Relaxed surfaces of N13Nb14Pt2 (R-3m)

Miller indices refer to the conventional cell with roughly a = 2.9 Å, c = 132.1 Å. A slab's termination, or an adsorbate's site, needn't be the most stable one. Unless it was free, the lattice is the bulk crystal's, which may come from another functional.

A (0001) slab (N13Nb14Pt2), relaxed in RPBE:
29
Lattice="2.97 0 0 -1.485 2.5721 0 0 0 56.6927" pbc="T T F"
Pt 0 0 7.445
Nb 0 1.715 9.559
N 0 0 11.03
Nb 0 1.715 12.462
N 0 0 13.913
Nb 0 1.715 15.361
N 0 0 16.81
Nb 0 1.715 18.258
N 0 0 19.706
Nb 0 1.715 21.154
N 0 0 22.602
Nb 0 1.715 24.051
N 0 0 25.494
Nb 0 1.715 26.941
N 0 0 28.346
Nb 1.485 0.857 29.751
N 0 0 31.198
Nb 1.485 0.857 32.642
N 0 0 34.09
Nb 1.485 0.857 35.539
N 0 0 36.986
Nb 1.485 0.857 38.435
N 0 0 39.883
Nb 1.485 0.857 41.331
N 0 0 42.779
Nb 1.485 0.857 44.23
N 0 0 45.662
Nb 1.485 0.857 47.134
Pt 0 0 49.247

A (0001) slab with H added as an adsorbate (HN39Nb42Pt6), relaxed in RPBE with the first 81 atoms held:
88
Lattice="0 5.1442 0 -4.455 2.5721 0 0 0 56.6927" pbc="T T F"
Pt 0 0 6.195
Pt -1.485 2.572 6.195
Pt -2.97 5.144 6.195
Nb -2.97 1.715 8.309
Nb 0 1.715 8.309
Nb -1.485 4.287 8.309
N 0 0 9.78
N -1.485 2.572 9.78
N -2.97 5.144 9.78
Nb -2.97 1.715 11.212
Nb 0 1.715 11.212
Nb -1.485 4.287 11.212
N 0 0 12.663
N -1.485 2.572 12.663
N -2.97 5.144 12.663
Nb -2.97 1.715 14.111
Nb 0 1.715 14.111
Nb -1.485 4.287 14.111
N 0 0 15.56
N -1.485 2.572 15.56
N -2.97 5.144 15.56
Nb -2.97 1.715 17.008
Nb 0 1.715 17.008
Nb -1.485 4.287 17.008
N 0 0 18.456
N -1.485 2.572 18.456
N -2.97 5.144 18.456
Nb -2.97 1.715 19.904
Nb 0 1.715 19.904
Nb -1.485 4.287 19.904
N 0 0 21.352
N -1.485 2.572 21.352
N -2.97 5.144 21.352
Nb -2.97 1.715 22.801
Nb 0 1.715 22.801
Nb -1.485 4.287 22.801
N 0 0 24.244
N -1.485 2.572 24.244
N -2.97 5.144 24.244
Nb -2.97 1.715 25.691
Nb 0 1.715 25.691
Nb -1.485 4.287 25.691
N 0 0 27.096
N -1.485 2.572 27.096
N -2.97 5.144 27.096
Nb -1.485 0.857 28.501
Nb -2.97 3.429 28.501
Nb 0 3.429 28.501
N 0 0 29.948
N -1.485 2.572 29.948
N -2.97 5.144 29.948
Nb -1.485 0.857 31.392
Nb -2.97 3.429 31.392
Nb 0 3.429 31.392
N 0 0 32.84
N -1.485 2.572 32.84
N -2.97 5.144 32.84
Nb -1.485 0.857 34.289
Nb -2.97 3.429 34.289
Nb 0 3.429 34.289
N 0 0 35.736
N -1.485 2.572 35.736
N -2.97 5.144 35.736
Nb -1.485 0.857 37.185
Nb -2.97 3.429 37.185
Nb 0 3.429 37.185
N 0 0 38.633
N -1.485 2.572 38.633
N -2.97 5.144 38.633
Nb -1.485 0.857 40.081
Nb -2.97 3.429 40.081
Nb 0 3.429 40.081
N 0 0 41.529
N -1.485 2.572 41.529
N -2.97 5.144 41.529
Nb -1.485 0.857 42.98
Nb -2.97 3.429 42.98
Nb 0 3.429 42.98
N 0 0 44.412
N -1.485 2.572 44.412
N -2.97 5.144 44.412
Nb -1.47 0.849 45.881
Nb -2.985 3.421 45.881
Nb 0 3.447 45.881
Pt -1.485 2.572 48.017
Pt -2.97 5.144 48.017
Pt 0 0 48.071
H 0 0 49.712

A (0001) slab with H added as an adsorbate (HN39Nb42Pt6), relaxed in RPBE with the first 81 atoms held:
88
Lattice="0 5.1442 0 -4.455 2.5721 0 0 0 56.6927" pbc="T T F"
Pt 0 0 6.195
Pt -1.485 2.572 6.195
Pt -2.97 5.144 6.195
Nb -2.97 1.715 8.309
Nb 0 1.715 8.309
Nb -1.485 4.287 8.309
N 0 0 9.78
N -1.485 2.572 9.78
N -2.97 5.144 9.78
Nb -2.97 1.715 11.212
Nb 0 1.715 11.212
Nb -1.485 4.287 11.212
N 0 0 12.663
N -1.485 2.572 12.663
N -2.97 5.144 12.663
Nb -2.97 1.715 14.111
Nb 0 1.715 14.111
Nb -1.485 4.287 14.111
N 0 0 15.56
N -1.485 2.572 15.56
N -2.97 5.144 15.56
Nb -2.97 1.715 17.008
Nb 0 1.715 17.008
Nb -1.485 4.287 17.008
N 0 0 18.456
N -1.485 2.572 18.456
N -2.97 5.144 18.456
Nb -2.97 1.715 19.904
Nb 0 1.715 19.904
Nb -1.485 4.287 19.904
N 0 0 21.352
N -1.485 2.572 21.352
N -2.97 5.144 21.352
Nb -2.97 1.715 22.801
Nb 0 1.715 22.801
Nb -1.485 4.287 22.801
N 0 0 24.244
N -1.485 2.572 24.244
N -2.97 5.144 24.244
Nb -2.97 1.715 25.691
Nb 0 1.715 25.691
Nb -1.485 4.287 25.691
N 0 0 27.096
N -1.485 2.572 27.096
N -2.97 5.144 27.096
Nb -1.485 0.857 28.501
Nb -2.97 3.429 28.501
Nb 0 3.429 28.501
N 0 0 29.948
N -1.485 2.572 29.948
N -2.97 5.144 29.948
Nb -1.485 0.857 31.392
Nb -2.97 3.429 31.392
Nb 0 3.429 31.392
N 0 0 32.84
N -1.485 2.572 32.84
N -2.97 5.144 32.84
Nb -1.485 0.857 34.289
Nb -2.97 3.429 34.289
Nb 0 3.429 34.289
N 0 0 35.736
N -1.485 2.572 35.736
N -2.97 5.144 35.736
Nb -1.485 0.857 37.185
Nb -2.97 3.429 37.185
Nb 0 3.429 37.185
N 0 0 38.633
N -1.485 2.572 38.633
N -2.97 5.144 38.633
Nb -1.485 0.857 40.081
Nb -2.97 3.429 40.081
Nb 0 3.429 40.081
N 0 0 41.529
N -1.485 2.572 41.529
N -2.97 5.144 41.529
Nb -1.485 0.857 42.98
Nb -2.97 3.429 42.98
Nb 0 3.429 42.98
N 0 0 44.412
N -1.485 2.572 44.412
N -2.97 5.144 44.412
Nb -1.485 0.857 45.886
Nb -2.97 3.429 45.875
Nb 0 3.429 45.875
Pt -0.038 0.022 48.034
Pt -1.485 2.528 48.034
Pt -2.932 5.166 48.034
H -1.485 0.857 49.063

A (0001) slab with H added as an adsorbate (HN39Nb42Pt6), relaxed in RPBE with the first 81 atoms held:
88
Lattice="0 5.1442 0 -4.455 2.5721 0 0 0 56.6927" pbc="T T F"
Pt 0 0 6.195
Pt -1.485 2.572 6.195
Pt -2.97 5.144 6.195
Nb -2.97 1.715 8.309
Nb 0 1.715 8.309
Nb -1.485 4.287 8.309
N 0 0 9.78
N -1.485 2.572 9.78
N -2.97 5.144 9.78
Nb -2.97 1.715 11.212
Nb 0 1.715 11.212
Nb -1.485 4.287 11.212
N 0 0 12.663
N -1.485 2.572 12.663
N -2.97 5.144 12.663
Nb -2.97 1.715 14.111
Nb 0 1.715 14.111
Nb -1.485 4.287 14.111
N 0 0 15.56
N -1.485 2.572 15.56
N -2.97 5.144 15.56
Nb -2.97 1.715 17.008
Nb 0 1.715 17.008
Nb -1.485 4.287 17.008
N 0 0 18.456
N -1.485 2.572 18.456
N -2.97 5.144 18.456
Nb -2.97 1.715 19.904
Nb 0 1.715 19.904
Nb -1.485 4.287 19.904
N 0 0 21.352
N -1.485 2.572 21.352
N -2.97 5.144 21.352
Nb -2.97 1.715 22.801
Nb 0 1.715 22.801
Nb -1.485 4.287 22.801
N 0 0 24.244
N -1.485 2.572 24.244
N -2.97 5.144 24.244
Nb -2.97 1.715 25.691
Nb 0 1.715 25.691
Nb -1.485 4.287 25.691
N 0 0 27.096
N -1.485 2.572 27.096
N -2.97 5.144 27.096
Nb -1.485 0.857 28.501
Nb -2.97 3.429 28.501
Nb 0 3.429 28.501
N 0 0 29.948
N -1.485 2.572 29.948
N -2.97 5.144 29.948
Nb -1.485 0.857 31.392
Nb -2.97 3.429 31.392
Nb 0 3.429 31.392
N 0 0 32.84
N -1.485 2.572 32.84
N -2.97 5.144 32.84
Nb -1.485 0.857 34.289
Nb -2.97 3.429 34.289
Nb 0 3.429 34.289
N 0 0 35.736
N -1.485 2.572 35.736
N -2.97 5.144 35.736
Nb -1.485 0.857 37.185
Nb -2.97 3.429 37.185
Nb 0 3.429 37.185
N 0 0 38.633
N -1.485 2.572 38.633
N -2.97 5.144 38.633
Nb -1.485 0.857 40.081
Nb -2.97 3.429 40.081
Nb 0 3.429 40.081
N 0 0 41.529
N -1.485 2.572 41.529
N -2.97 5.144 41.529
Nb -1.485 0.857 42.98
Nb -2.97 3.429 42.98
Nb 0 3.429 42.98
N 0 0 44.412
N -1.485 2.572 44.412
N -2.97 5.144 44.412
Nb -1.484 0.866 45.876
Nb -2.977 3.424 45.876
Nb -0.004 3.432 45.889
Pt -1.448 2.634 48.049
Pt -0.035 5.081 48.049
Pt -2.992 5.157 47.996
H -0.67 3.816 49.254

A (0001) slab with OH added as an adsorbate (HN39Nb42OPt6), relaxed in RPBE with the first 81 atoms held:
89
Lattice="0 5.1442 0 -4.455 2.5721 0 0 0 56.6927" pbc="T T F"
Pt 0 0 6.195
Pt -1.485 2.572 6.195
Pt -2.97 5.144 6.195
Nb -2.97 1.715 8.309
Nb 0 1.715 8.309
Nb -1.485 4.287 8.309
N 0 0 9.78
N -1.485 2.572 9.78
N -2.97 5.144 9.78
Nb -2.97 1.715 11.212
Nb 0 1.715 11.212
Nb -1.485 4.287 11.212
N 0 0 12.663
N -1.485 2.572 12.663
N -2.97 5.144 12.663
Nb -2.97 1.715 14.111
Nb 0 1.715 14.111
Nb -1.485 4.287 14.111
N 0 0 15.56
N -1.485 2.572 15.56
N -2.97 5.144 15.56
Nb -2.97 1.715 17.008
Nb 0 1.715 17.008
Nb -1.485 4.287 17.008
N 0 0 18.456
N -1.485 2.572 18.456
N -2.97 5.144 18.456
Nb -2.97 1.715 19.904
Nb 0 1.715 19.904
Nb -1.485 4.287 19.904
N 0 0 21.352
N -1.485 2.572 21.352
N -2.97 5.144 21.352
Nb -2.97 1.715 22.801
Nb 0 1.715 22.801
Nb -1.485 4.287 22.801
N 0 0 24.244
N -1.485 2.572 24.244
N -2.97 5.144 24.244
Nb -2.97 1.715 25.691
Nb 0 1.715 25.691
Nb -1.485 4.287 25.691
N 0 0 27.096
N -1.485 2.572 27.096
N -2.97 5.144 27.096
Nb -1.485 0.857 28.501
Nb -2.97 3.429 28.501
Nb 0 3.429 28.501
N 0 0 29.948
N -1.485 2.572 29.948
N -2.97 5.144 29.948
Nb -1.485 0.857 31.392
Nb -2.97 3.429 31.392
Nb 0 3.429 31.392
N 0 0 32.84
N -1.485 2.572 32.84
N -2.97 5.144 32.84
Nb -1.485 0.857 34.289
Nb -2.97 3.429 34.289
Nb 0 3.429 34.289
N 0 0 35.736
N -1.485 2.572 35.736
N -2.97 5.144 35.736
Nb -1.485 0.857 37.185
Nb -2.97 3.429 37.185
Nb 0 3.429 37.185
N 0 0 38.633
N -1.485 2.572 38.633
N -2.97 5.144 38.633
Nb -1.485 0.857 40.081
Nb -2.97 3.429 40.081
Nb 0 3.429 40.081
N 0 0 41.529
N -1.485 2.572 41.529
N -2.97 5.144 41.529
Nb -1.485 0.857 42.98
Nb -2.97 3.429 42.98
Nb 0 3.429 42.98
N 0 0 44.412
N -1.485 2.572 44.412
N -2.97 5.144 44.412
Nb -1.468 0.848 45.882
Nb -2.987 3.42 45.882
Nb 0 3.448 45.88
Pt 0 0.006 48.034
Pt -1.488 2.574 47.994
Pt -2.967 5.147 47.994
O 0 4.909 50.088
H 0 0.621 50.549

A (0001) slab with OH added as an adsorbate (HN39Nb42OPt6), relaxed in RPBE with the first 81 atoms held:
89
Lattice="0 5.1442 0 -4.455 2.5721 0 0 0 56.6927" pbc="T T F"
Pt 0 0 6.195
Pt -1.485 2.572 6.195
Pt -2.97 5.144 6.195
Nb -2.97 1.715 8.309
Nb 0 1.715 8.309
Nb -1.485 4.287 8.309
N 0 0 9.78
N -1.485 2.572 9.78
N -2.97 5.144 9.78
Nb -2.97 1.715 11.212
Nb 0 1.715 11.212
Nb -1.485 4.287 11.212
N 0 0 12.663
N -1.485 2.572 12.663
N -2.97 5.144 12.663
Nb -2.97 1.715 14.111
Nb 0 1.715 14.111
Nb -1.485 4.287 14.111
N 0 0 15.56
N -1.485 2.572 15.56
N -2.97 5.144 15.56
Nb -2.97 1.715 17.008
Nb 0 1.715 17.008
Nb -1.485 4.287 17.008
N 0 0 18.456
N -1.485 2.572 18.456
N -2.97 5.144 18.456
Nb -2.97 1.715 19.904
Nb 0 1.715 19.904
Nb -1.485 4.287 19.904
N 0 0 21.352
N -1.485 2.572 21.352
N -2.97 5.144 21.352
Nb -2.97 1.715 22.801
Nb 0 1.715 22.801
Nb -1.485 4.287 22.801
N 0 0 24.244
N -1.485 2.572 24.244
N -2.97 5.144 24.244
Nb -2.97 1.715 25.691
Nb 0 1.715 25.691
Nb -1.485 4.287 25.691
N 0 0 27.096
N -1.485 2.572 27.096
N -2.97 5.144 27.096
Nb -1.485 0.857 28.501
Nb -2.97 3.429 28.501
Nb 0 3.429 28.501
N 0 0 29.948
N -1.485 2.572 29.948
N -2.97 5.144 29.948
Nb -1.485 0.857 31.392
Nb -2.97 3.429 31.392
Nb 0 3.429 31.392
N 0 0 32.84
N -1.485 2.572 32.84
N -2.97 5.144 32.84
Nb -1.485 0.857 34.289
Nb -2.97 3.429 34.289
Nb 0 3.429 34.289
N 0 0 35.736
N -1.485 2.572 35.736
N -2.97 5.144 35.736
Nb -1.485 0.857 37.185
Nb -2.97 3.429 37.185
Nb 0 3.429 37.185
N 0 0 38.633
N -1.485 2.572 38.633
N -2.97 5.144 38.633
Nb -1.485 0.857 40.081
Nb -2.97 3.429 40.081
Nb 0 3.429 40.081
N 0 0 41.529
N -1.485 2.572 41.529
N -2.97 5.144 41.529
Nb -1.485 0.857 42.98
Nb -2.97 3.429 42.98
Nb 0 3.429 42.98
N 0 0 44.412
N -1.485 2.572 44.412
N -2.97 5.144 44.412
Nb -1.479 0.871 45.885
Nb -2.979 3.417 45.885
Nb -0.001 3.43 45.868
Pt -1.442 2.642 48.018
Pt -2.968 5.143 47.969
Pt -0.038 5.073 48.018
O -0.666 3.81 49.878
H -1.382 4.222 50.393

A (0001) slab with OH added as an adsorbate (HN39Nb42OPt6), relaxed in RPBE with the first 81 atoms held:
89
Lattice="0 5.1442 0 -4.455 2.5721 0 0 0 56.6927" pbc="T T F"
Pt 0 0 6.195
Pt -1.485 2.572 6.195
Pt -2.97 5.144 6.195
Nb -2.97 1.715 8.309
Nb 0 1.715 8.309
Nb -1.485 4.287 8.309
N 0 0 9.78
N -1.485 2.572 9.78
N -2.97 5.144 9.78
Nb -2.97 1.715 11.212
Nb 0 1.715 11.212
Nb -1.485 4.287 11.212
N 0 0 12.663
N -1.485 2.572 12.663
N -2.97 5.144 12.663
Nb -2.97 1.715 14.111
Nb 0 1.715 14.111
Nb -1.485 4.287 14.111
N 0 0 15.56
N -1.485 2.572 15.56
N -2.97 5.144 15.56
Nb -2.97 1.715 17.008
Nb 0 1.715 17.008
Nb -1.485 4.287 17.008
N 0 0 18.456
N -1.485 2.572 18.456
N -2.97 5.144 18.456
Nb -2.97 1.715 19.904
Nb 0 1.715 19.904
Nb -1.485 4.287 19.904
N 0 0 21.352
N -1.485 2.572 21.352
N -2.97 5.144 21.352
Nb -2.97 1.715 22.801
Nb 0 1.715 22.801
Nb -1.485 4.287 22.801
N 0 0 24.244
N -1.485 2.572 24.244
N -2.97 5.144 24.244
Nb -2.97 1.715 25.691
Nb 0 1.715 25.691
Nb -1.485 4.287 25.691
N 0 0 27.096
N -1.485 2.572 27.096
N -2.97 5.144 27.096
Nb -1.485 0.857 28.501
Nb -2.97 3.429 28.501
Nb 0 3.429 28.501
N 0 0 29.948
N -1.485 2.572 29.948
N -2.97 5.144 29.948
Nb -1.485 0.857 31.392
Nb -2.97 3.429 31.392
Nb 0 3.429 31.392
N 0 0 32.84
N -1.485 2.572 32.84
N -2.97 5.144 32.84
Nb -1.485 0.857 34.289
Nb -2.97 3.429 34.289
Nb 0 3.429 34.289
N 0 0 35.736
N -1.485 2.572 35.736
N -2.97 5.144 35.736
Nb -1.485 0.857 37.185
Nb -2.97 3.429 37.185
Nb 0 3.429 37.185
N 0 0 38.633
N -1.485 2.572 38.633
N -2.97 5.144 38.633
Nb -1.485 0.857 40.081
Nb -2.97 3.429 40.081
Nb 0 3.429 40.081
N 0 0 41.529
N -1.485 2.572 41.529
N -2.97 5.144 41.529
Nb -1.485 0.857 42.98
Nb -2.97 3.429 42.98
Nb 0 3.429 42.98
N 0 0 44.412
N -1.485 2.572 44.412
N -2.97 5.144 44.412
Nb -1.475 0.851 45.88
Nb -2.97 3.442 45.881
Nb -0.01 3.424 45.88
Pt -1.516 2.551 47.995
Pt -2.97 5.193 47.996
Pt -4.424 7.696 47.995
O -2.97 6.82 49.756
H -2.97 6.743 50.726
